Relaxed structures from a DFT study of a single Rh adatom on Rh(111) with Co in a quarter of its top layer

They can include metastable forms and reference structures, such as a clean host or a free molecule. Learned potentials proposed many of the starting structures, and made any amorphous part.

A clean slab (Co4Rh60, net moment 8.7 μB), relaxed in r2SCAN+rVV10 with the first 32 atoms held:
64
Lattice="10.7147 0 0 5.3573 9.2792 0 0 0 22.1" pbc="T T F"
Rh 1.339 0.773 2
Rh 4.018 0.773 2
Rh 6.697 0.773 2
Rh 9.375 0.773 2
Rh 2.679 3.093 2
Rh 5.357 3.093 2
Rh 8.036 3.093 2
Rh 10.715 3.093 2
Rh 4.018 5.413 2
Rh 6.697 5.413 2
Rh 9.375 5.413 2
Rh 12.054 5.413 2
Rh 5.357 7.733 2
Rh 8.036 7.733 2
Rh 10.715 7.733 2
Rh 13.393 7.733 2
Rh 2.679 1.546 4.187
Rh 5.357 1.546 4.187
Rh 8.036 1.546 4.187
Rh 10.715 1.546 4.187
Rh 4.018 3.866 4.187
Rh 6.697 3.866 4.187
Rh 9.375 3.866 4.187
Rh 12.054 3.866 4.187
Rh 5.357 6.186 4.187
Rh 8.036 6.186 4.187
Rh 10.715 6.186 4.187
Rh 13.393 6.186 4.187
Rh 6.697 8.506 4.187
Rh 9.375 8.506 4.187
Rh 12.054 8.506 4.187
Rh 14.733 8.506 4.187
Rh 4.018 2.32 6.347
Rh 9.375 2.32 6.347
Rh 6.697 6.959 6.347
Rh 12.054 6.959 6.347
Rh 0.001 0 6.366
Rh 2.678 0 6.366
Rh 5.358 0 6.366
Rh 8.035 0 6.366
Rh 1.339 2.319 6.366
Rh 6.697 2.319 6.366
Rh 2.679 4.64 6.366
Rh 5.357 4.64 6.366
Rh 8.037 4.64 6.366
Rh 10.714 4.64 6.366
Rh 4.018 6.958 6.366
Rh 9.375 6.958 6.366
Co 1.339 0.773 8.424
Co 6.697 0.773 8.424
Co 4.018 5.413 8.424
Co 9.375 5.413 8.424
Rh 4.018 0.777 8.505
Rh 9.375 0.777 8.505
Rh 2.682 3.091 8.505
Rh 5.354 3.091 8.505
Rh 8.039 3.091 8.505
Rh 10.711 3.091 8.505
Rh 6.697 5.417 8.505
Rh 12.054 5.417 8.505
Rh 5.36 7.731 8.505
Rh 8.033 7.731 8.505
Rh 10.718 7.731 8.505
Rh 13.39 7.731 8.505

A clean slab (Co4Rh60, net moment 8.5 μB), relaxed in PBEsol with the first 32 atoms held:
64
Lattice="10.692 0 0 5.346 9.2596 0 0 0 22.0534" pbc="T T F"
Rh 1.337 0.772 1.996
Rh 4.01 0.772 1.996
Rh 6.683 0.772 1.996
Rh 9.355 0.772 1.996
Rh 2.673 3.087 1.996
Rh 5.346 3.087 1.996
Rh 8.019 3.087 1.996
Rh 10.692 3.087 1.996
Rh 4.01 5.401 1.996
Rh 6.683 5.402 1.996
Rh 9.355 5.401 1.996
Rh 12.028 5.402 1.996
Rh 5.346 7.716 1.996
Rh 8.019 7.716 1.996
Rh 10.692 7.716 1.996
Rh 13.365 7.716 1.996
Rh 2.673 1.543 4.178
Rh 5.346 1.543 4.178
Rh 8.019 1.543 4.178
Rh 10.692 1.543 4.178
Rh 4.01 3.858 4.178
Rh 6.683 3.858 4.178
Rh 9.355 3.858 4.178
Rh 12.028 3.858 4.178
Rh 5.346 6.173 4.178
Rh 8.019 6.173 4.178
Rh 10.692 6.173 4.178
Rh 13.365 6.173 4.178
Rh 6.683 8.488 4.178
Rh 9.355 8.488 4.178
Rh 12.028 8.488 4.178
Rh 14.702 8.488 4.178
Rh 0.006 0.003 6.337
Rh 2.667 0.003 6.337
Rh 5.352 0.003 6.337
Rh 8.013 0.003 6.337
Rh 1.337 2.308 6.337
Rh 4.01 2.315 6.327
Rh 6.683 2.308 6.337
Rh 9.356 2.315 6.327
Rh 2.679 4.633 6.337
Rh 5.34 4.633 6.337
Rh 8.025 4.633 6.337
Rh 10.686 4.633 6.337
Rh 4.01 6.938 6.337
Rh 6.683 6.945 6.327
Rh 9.356 6.938 6.337
Rh 12.028 6.945 6.327
Co 1.337 0.772 8.389
Co 6.683 0.772 8.389
Co 4.01 5.401 8.389
Co 9.355 5.401 8.389
Rh 4.01 0.776 8.466
Rh 9.355 0.776 8.466
Rh 2.677 3.084 8.466
Rh 5.343 3.084 8.466
Rh 8.023 3.084 8.466
Rh 10.689 3.084 8.466
Rh 6.683 5.405 8.466
Rh 12.028 5.405 8.466
Rh 5.349 7.714 8.466
Rh 8.015 7.714 8.466
Rh 10.695 7.714 8.466
Rh 13.362 7.714 8.466

A clean slab (Co4Rh60, net moment 8.9 μB), relaxed in RPBE with the first 32 atoms held:
64
Lattice="10.9002 0 0 5.4501 9.4399 0 0 0 22.4828" pbc="T T F"
Rh 1.363 0.787 2.035
Rh 4.088 0.787 2.035
Rh 6.813 0.787 2.035
Rh 9.538 0.787 2.035
Rh 2.725 3.147 2.035
Rh 5.45 3.147 2.035
Rh 8.175 3.147 2.035
Rh 10.9 3.147 2.035
Rh 4.088 5.507 2.035
Rh 6.813 5.507 2.035
Rh 9.538 5.507 2.035
Rh 12.263 5.507 2.035
Rh 5.45 7.867 2.035
Rh 8.175 7.867 2.035
Rh 10.9 7.867 2.035
Rh 13.625 7.867 2.035
Rh 2.725 1.573 4.26
Rh 5.45 1.573 4.26
Rh 8.175 1.573 4.26
Rh 10.9 1.573 4.26
Rh 4.088 3.933 4.26
Rh 6.813 3.933 4.26
Rh 9.538 3.933 4.26
Rh 12.263 3.933 4.26
Rh 5.45 6.293 4.26
Rh 8.175 6.293 4.26
Rh 10.9 6.293 4.26
Rh 13.625 6.293 4.26
Rh 6.813 8.653 4.26
Rh 9.538 8.653 4.26
Rh 12.263 8.653 4.26
Rh 14.988 8.653 4.26
Rh 4.088 2.36 6.448
Rh 9.538 2.36 6.448
Rh 6.813 7.08 6.448
Rh 12.263 7.08 6.448
Rh 0.005 0.003 6.461
Rh 2.72 0.003 6.461
Rh 5.455 0.003 6.461
Rh 8.17 0.003 6.461
Rh 1.363 2.354 6.461
Rh 6.813 2.354 6.461
Rh 2.73 4.723 6.461
Rh 5.445 4.723 6.461
Rh 8.18 4.723 6.461
Rh 10.895 4.723 6.461
Rh 4.088 7.074 6.461
Rh 9.538 7.074 6.461
Co 1.363 0.787 8.557
Rh 4.088 0.79 8.633
Co 6.813 0.787 8.557
Rh 9.538 0.79 8.633
Rh 2.728 3.145 8.633
Rh 5.447 3.145 8.633
Rh 8.178 3.145 8.633
Rh 10.897 3.145 8.633
Co 4.088 5.507 8.557
Rh 6.813 5.51 8.633
Co 9.538 5.507 8.557
Rh 12.263 5.51 8.633
Rh 5.453 7.865 8.633
Rh 8.172 7.865 8.633
Rh 10.904 7.865 8.633
Rh 13.622 7.865 8.633
